Relaxed structures from a DFT study of the asymmetric 70.5° tilt grain boundary about [110], (0 0 1)/(-2 2 1) in bcc Mo

They can include metastable forms and reference structures, such as a clean host or a free molecule. Learned potentials proposed many of the starting structures, and made any amorphous part.

A form of the boundary (Mo120), relaxed in r2SCAN:
120
Lattice="7.0453 0 -0.0028 -2.8181 8.4544 -0.0044 -1.7292 -2.9107 31.8192" pbc="T T T"
Mo -0.355 1.057 0.793
Mo 3.872 2.463 0.789
Mo 1.055 3.873 0.786
Mo -1.766 5.281 0.792
Mo 2.461 6.695 0.787
Mo -0.359 8.1 0.784
Mo 4.581 0.352 2.372
Mo 1.761 1.766 2.368
Mo -1.062 3.169 2.36
Mo 3.17 4.58 2.372
Mo 0.355 5.985 2.362
Mo -2.465 7.398 2.354
Mo 2.459 -0.352 3.919
Mo -0.357 1.054 3.935
Mo 3.874 2.465 3.94
Mo 1.056 3.873 3.944
Mo -1.766 5.284 3.938
Mo 2.455 6.691 3.944
Mo 4.588 0.359 5.547
Mo 1.75 1.773 5.523
Mo -1.062 3.168 5.494
Mo 3.168 4.577 5.514
Mo 0.368 5.98 5.504
Mo -2.473 7.398 5.483
Mo 2.469 -0.357 6.965
Mo -0.376 1.05 7.063
Mo 3.845 2.444 7.123
Mo 1.087 3.89 7.086
Mo -1.776 5.274 7.058
Mo 2.445 6.699 7.129
Mo -0.943 3.224 8.479
Mo -2.25 7.449 8.479
Mo 3.136 4.58 8.644
Mo 1.678 1.747 8.742
Mo 0.31 5.97 8.733
Mo 3.724 0.066 9.33
Mo 4.303 2.551 10.02
Mo 2.905 6.916 10.009
Mo -0.503 1.027 10.367
Mo -1.894 5.225 10.37
Mo 1.614 -0.633 10.922
Mo 0.204 3.595 10.906
Mo 0.882 6.139 11.438
Mo 2.268 1.957 11.454
Mo 4.4 0.296 12.006
Mo 3.009 4.531 11.956
Mo -1.914 2.887 12.512
Mo -3.334 7.109 12.519
Mo 0.181 1.232 13.014
Mo -1.22 5.469 13.02
Mo 2.299 -0.409 13.531
Mo 0.89 3.821 13.531
Mo 2.994 2.178 14.083
Mo 1.595 6.398 14.074
Mo 5.11 0.535 14.596
Mo 3.707 4.753 14.581
Mo 0.183 -1.109 15.125
Mo -1.219 3.111 15.116
Mo 0.894 1.469 15.646
Mo -0.522 5.7 15.645
Mo 3.007 -0.177 16.172
Mo 1.592 4.054 16.17
Mo 3.705 2.412 16.701
Mo 2.303 6.632 16.692
Mo -1.221 0.77 17.236
Mo -2.625 4.988 17.221
Mo 0.89 -0.875 17.742
Mo -0.508 3.345 17.734
Mo 1.595 1.701 18.285
Mo 0.186 5.932 18.285
Mo 3.705 0.054 18.797
Mo 2.305 4.291 18.803
Mo 5.82 -1.586 19.297
Mo 4.4 2.636 19.305
Mo -1.915 5.227 19.81
Mo -0.524 0.992 19.861
Mo 1.603 -0.616 20.379
Mo 0.218 3.566 20.363
Mo 2.282 1.928 20.91
Mo 0.872 6.156 20.895
Mo 4.38 0.298 21.447
Mo 2.988 4.496 21.449
Mo -0.419 -1.393 21.807
Mo -1.817 2.972 21.797
Mo -1.239 5.457 22.486
Mo 2.175 -0.447 23.083
Mo 0.807 3.776 23.074
Mo -0.65 0.943 23.172
Mo 4.735 -1.926 23.338
Mo 3.428 2.299 23.338
Mo 0.04 -1.176 24.688
Mo 1.399 1.633 24.73
Mo -1.36 3.079 24.694
Mo 4.262 0.249 24.759
Mo 2.862 4.473 24.754
Mo 0.016 5.88 24.852
Mo 4.959 -1.876 26.333
Mo 2.118 -0.457 26.313
Mo -0.683 0.946 26.302
Mo 3.548 2.355 26.323
Mo 0.735 3.75 26.294
Mo -2.103 5.164 26.269
Mo 0.03 -1.168 27.873
Mo 4.252 0.239 27.878
Mo 1.429 1.65 27.872
Mo -1.388 3.058 27.876
Mo 2.842 4.468 27.881
Mo 0.026 5.875 27.897
Mo -0.684 0.943 29.445
Mo 0.725 3.757 29.449
Mo -2.095 5.171 29.444
Mo 4.951 -1.875 29.462
Mo 2.13 -0.462 29.454
Mo 3.547 2.354 29.457
Mo 2.845 -2.577 31.032
Mo 0.024 -1.172 31.03
Mo 4.251 0.242 31.025
Mo 1.43 1.65 31.031
Mo -1.386 3.06 31.028
Mo 2.841 4.466 31.024

A form of the boundary (Mo110), relaxed in r2SCAN:
110
Lattice="7.0453 0 -0.0032 -2.8181 8.4544 -0.0053 3.1421 1.0923 29.174" pbc="T T T"
Mo 6.688 1.053 0.774
Mo 3.869 2.463 0.773
Mo 1.052 3.874 0.789
Mo 5.275 5.283 0.78
Mo 2.457 6.692 0.788
Mo -0.358 8.1 0.792
Mo 4.58 0.351 2.362
Mo 1.762 1.76 2.366
Mo 5.996 3.173 2.365
Mo 3.168 4.584 2.359
Mo 0.349 5.992 2.382
Mo 4.578 7.401 2.391
Mo 6.692 1.047 3.925
Mo 3.868 2.462 3.878
Mo 1.046 3.88 3.947
Mo 5.269 5.291 3.92
Mo 2.446 6.692 3.94
Mo -0.365 8.092 3.96
Mo 4.584 0.314 5.49
Mo 1.765 1.754 5.488
Mo 6.035 3.182 5.485
Mo 3.136 4.61 5.485
Mo 0.319 5.989 5.561
Mo 4.554 7.403 5.579
Mo 4.01 2.5 6.814
Mo 6.737 1.078 7.046
Mo 5.232 5.266 7.018
Mo 2.373 6.68 7.067
Mo 0.927 3.945 7.194
Mo -0.421 7.977 7.184
Mo 2.283 1.935 8.337
Mo 4.697 0.418 8.602
Mo 3.278 4.601 8.592
Mo 4.149 7.238 8.995
Mo 5.452 3.033 9.071
Mo 6.211 5.592 9.507
Mo 7.448 1.344 9.711
Mo 1.191 3.981 10.156
Mo -0.177 8.116 10.152
Mo 1.941 6.519 10.576
Mo 3.314 2.302 10.727
Mo 5.43 0.638 11.197
Mo 4.054 4.903 11.154
Mo 6.135 3.258 11.694
Mo 4.744 7.447 11.681
Mo -0.198 5.821 12.212
Mo 1.204 1.586 12.261
Mo 1.909 4.19 12.755
Mo 0.508 8.386 12.753
Mo 4.032 2.541 13.277
Mo 2.621 6.75 13.254
Mo 6.139 0.89 13.806
Mo 4.734 5.113 13.793
Mo 6.848 3.474 14.33
Mo 5.433 7.691 14.326
Mo 0.508 6.05 14.846
Mo 1.923 1.834 14.85
Mo 2.623 4.412 15.383
Mo 1.217 8.634 15.37
Mo 4.735 2.774 15.922
Mo 3.324 6.983 15.899
Mo 6.848 1.138 16.423
Mo 5.447 5.334 16.421
Mo 6.153 7.938 16.915
Mo 7.555 3.704 16.965
Mo 2.612 2.078 17.495
Mo 1.221 6.267 17.482
Mo 3.302 4.621 18.023
Mo 1.926 8.887 17.98
Mo 4.042 7.222 18.449
Mo 5.415 3.005 18.6
Mo 7.533 1.408 19.024
Mo 6.165 5.544 19.02
Mo -0.092 8.18 19.465
Mo 1.145 3.933 19.669
Mo 1.905 6.492 20.105
Mo 3.207 2.287 20.182
Mo 4.078 4.923 20.585
Mo 2.659 9.106 20.574
Mo 5.074 7.589 20.839
Mo 7.777 1.547 21.993
Mo 6.429 5.579 21.983
Mo 4.983 2.844 22.109
Mo 0.62 8.446 22.13
Mo 2.125 4.258 22.159
Mo 3.346 7.024 22.363
Mo 2.802 2.121 23.598
Mo 7.037 3.536 23.615
Mo 4.22 4.914 23.692
Mo 1.321 6.343 23.691
Mo 5.592 7.77 23.688
Mo 2.772 9.21 23.686
Mo 7.721 1.432 25.217
Mo 4.91 2.832 25.236
Mo 6.31 5.644 25.229
Mo 2.088 4.233 25.256
Mo 3.488 7.062 25.298
Mo 0.664 8.477 25.251
Mo 2.778 2.123 26.785
Mo 7.007 3.532 26.795
Mo 4.188 4.94 26.817
Mo 1.36 6.351 26.811
Mo 5.594 7.765 26.81
Mo 2.776 9.174 26.814
Mo 7.714 1.424 28.385
Mo 4.899 2.832 28.388
Mo 2.081 4.241 28.396
Mo 6.305 5.65 28.387
Mo 3.487 7.061 28.403
Mo 0.668 8.471 28.402

A form of the boundary (Mo114), relaxed in r2SCAN:
114
Lattice="7.0453 0 0.0043 -2.8181 8.4544 -0.0004 1.806 0.5983 30.2313" pbc="T T T"
Mo 6.697 1.055 0.798
Mo 3.875 2.47 0.773
Mo 1.058 3.875 0.784
Mo 5.286 5.284 0.802
Mo 2.463 6.686 0.789
Mo -0.349 8.102 0.784
Mo 5.992 3.175 2.337
Mo 4.579 7.392 2.343
Mo 4.577 0.352 2.365
Mo 1.762 1.764 2.354
Mo 3.174 4.579 2.392
Mo 0.354 5.986 2.383
Mo 6.692 1.055 3.928
Mo 3.874 2.46 3.919
Mo 1.087 3.883 3.946
Mo 5.292 5.283 3.946
Mo 2.444 6.685 3.939
Mo -0.353 8.105 3.925
Mo 6.019 3.09 5.413
Mo 4.542 7.472 5.422
Mo 4.557 0.342 5.507
Mo 1.761 1.773 5.472
Mo 3.281 4.608 5.628
Mo 0.276 5.952 5.585
Mo 3.891 2.411 7.011
Mo 1.174 3.849 7.015
Mo 2.413 6.73 7.002
Mo -0.362 8.17 7.012
Mo 6.611 1.022 7.294
Mo 5.781 4.057 7.828
Mo 4.928 6.431 7.79
Mo 1.885 1.81 8.572
Mo 0.508 6.044 8.619
Mo 2.902 4.488 8.988
Mo 4.138 0.2 9.056
Mo 4.742 2.668 9.706
Mo 3.308 7.065 9.695
Mo 6.9 1.135 10.12
Mo 5.485 5.354 10.245
Mo 0.58 3.71 10.551
Mo -0.864 7.945 10.563
Mo 2.667 2.068 11.185
Mo 1.264 6.286 11.191
Mo 4.767 0.415 11.729
Mo 3.362 4.645 11.711
Mo 5.513 2.999 12.25
Mo 4.086 7.25 12.25
Mo 0.561 1.362 12.73
Mo -0.844 5.589 12.76
Mo 1.265 3.941 13.262
Mo -0.145 8.17 13.261
Mo 3.37 2.299 13.801
Mo 1.966 6.524 13.799
Mo 5.494 0.659 14.331
Mo 4.081 4.879 14.329
Mo 6.196 3.234 14.845
Mo 4.779 7.467 14.853
Mo 1.273 1.59 15.377
Mo -0.145 5.824 15.385
Mo 1.971 4.178 15.901
Mo 0.557 8.399 15.899
Mo 4.085 2.534 16.431
Mo 2.681 6.759 16.429
Mo 6.197 0.887 16.969
Mo 4.786 5.117 16.968
Mo 6.896 3.469 17.47
Mo 5.491 7.695 17.5
Mo 1.965 1.808 17.98
Mo 0.539 6.058 17.98
Mo 2.69 4.412 18.519
Mo 1.285 8.643 18.501
Mo 4.787 2.771 19.039
Mo 3.384 6.989 19.045
Mo 6.916 1.113 19.667
Mo 5.472 5.348 19.679
Mo 0.566 3.703 19.985
Mo -0.849 7.922 20.11
Mo 2.743 1.993 20.535
Mo 1.31 6.389 20.524
Mo 3.149 4.569 21.242
Mo 1.914 8.857 21.174
Mo 5.543 3.014 21.611
Mo 4.166 7.247 21.658
Mo 1.123 2.627 22.44
Mo 0.271 5 22.402
Mo -0.559 8.036 22.936
Mo 6.413 0.887 23.218
Mo 3.638 2.328 23.229
Mo 4.877 5.208 23.215
Mo 2.161 6.647 23.219
Mo 5.776 3.105 24.645
Mo 2.77 4.449 24.602
Mo 1.494 8.716 24.723
Mo 1.509 1.585 24.808
Mo 0.032 5.967 24.817
Mo 4.291 7.284 24.758
Mo 6.405 0.952 26.305
Mo 3.607 2.373 26.291
Mo 0.759 3.774 26.284
Mo 4.964 5.175 26.284
Mo 2.178 6.597 26.311
Mo -0.641 8.003 26.302
Mo 5.697 3.071 27.847
Mo 2.878 4.478 27.838
Mo 1.473 1.665 27.888
Mo 0.06 5.882 27.893
Mo 4.29 7.293 27.876
Mo 1.474 8.705 27.866
Mo 6.401 0.956 29.446
Mo 3.589 2.372 29.441
Mo 0.766 3.773 29.428
Mo 4.993 5.182 29.446
Mo -0.645 8.002 29.432
Mo 2.176 6.588 29.457
